Relaxed crystal structures

NaOCN (I-4), relaxed in PBE:
{"group": "I-4", "cell": {"a": 9.974, "c": 6.086}, "sites": [["Na", "8g", 0.0436, 0.2414, 0.1241], ["N", "8g", 0.2023, 0.0706, 0.2068], ["C", "8g", 0.2564, 0.07, 0.3816], ["O", "8g", 0.3119, 0.0707, 0.561]]}

NaOCN (P31), relaxed in PBE:
{"group": "P3_1", "cell": {"a": 6.928, "c": 6.037}, "sites": [["Na", "3a", 0.3227, 0.1177, 0], ["N", "3a", 0.248, 0.2529, 0.3268], ["C", "3a", 0.3426, 0.2965, 0.5005], ["O", "3a", 0.4405, 0.3424, 0.6786]]}

NaOCN (Fdd2), relaxed in PBE:
{"group": "Fdd2", "cell": {"a": 12.331, "b": 14.407, "c": 6.042}, "sites": [["Na", "16b", 0.0956, 0.0979, 0.25], ["O", "16b", 0.1006, -0.0714, 0.3358], ["C", "16b", 0.159, -0.0831, 0.4988], ["N", "16b", 0.2161, -0.0936, 0.6552]]}

NaOCN (P213), relaxed in PBE:
{"group": "P2_13", "cell": {"a": 6.67}, "sites": [["Na", "4a", 0.1555, 0.1555, 0.1555], ["O", "4a", 0.3552, 0.3552, 0.3552], ["C", "4a", 0.4597, 0.4597, 0.4597], ["N", "4a", 0.5641, 0.5641, 0.5641]]}

NaOCN (P212121), relaxed in PBE:
{"group": "P2_12_12_1", "cell": {"a": 7.135, "b": 5.847, "c": 6.621}, "sites": [["Na", "4a", 0.1919, 0.1059, 0.1449], ["O", "4a", 0.3672, 0.2275, 0.437], ["C", "4a", 0.4373, 0.404, 0.4986], ["N", "4a", 0.5085, 0.5759, 0.5606]]}

NaOCN (P21/c), relaxed in PBE:
{"group": "P2_1/c", "cell": {"a": 5.515, "b": 7.294, "c": 6.374, "beta": 113.28}, "sites": [["Na", "4e", -0.0115, 0.126, 0.2358], ["N", "4e", 0.2715, -0.1213, 0.1852], ["C", "4e", 0.507, -0.1234, 0.2608], ["O", "4e", 0.7485, -0.1257, 0.3378]]}

NaOCN (Fdd2), relaxed in PBE:
{"group": "Fdd2", "cell": {"a": 12.098, "b": 15.265, "c": 6.018}, "sites": [["Na", "16b", 0.092, 0.0864, 0.25], ["N", "16b", 0.1095, -0.0719, 0.3197], ["C", "16b", 0.1614, -0.0898, 0.4828], ["O", "16b", 0.2147, -0.108, 0.6482]]}

NaOCN (Pnma), relaxed in PBE:
{"group": "Pnma", "cell": {"a": 10.497, "b": 3.588, "c": 8.62}, "sites": [["Na", "4c", 0.0643, 0.25, -0.1496], ["N", "4c", 0.0954, 0.25, 0.1331], ["C", "4c", 0.1981, 0.25, 0.1929], ["O", "4c", 0.303, 0.25, 0.2538]]}

NaOCN (Pnma), relaxed in PBE:
{"group": "Pnma", "cell": {"a": 10.007, "b": 3.69, "c": 6.32}, "sites": [["Na", "4c", 0.1395, 0.25, 0.3464], ["N", "4c", 0.2958, 0.75, 0.4638], ["C", "4c", 0.384, 0.75, 0.3363], ["O", "4c", 0.4729, 0.75, 0.2035]]}
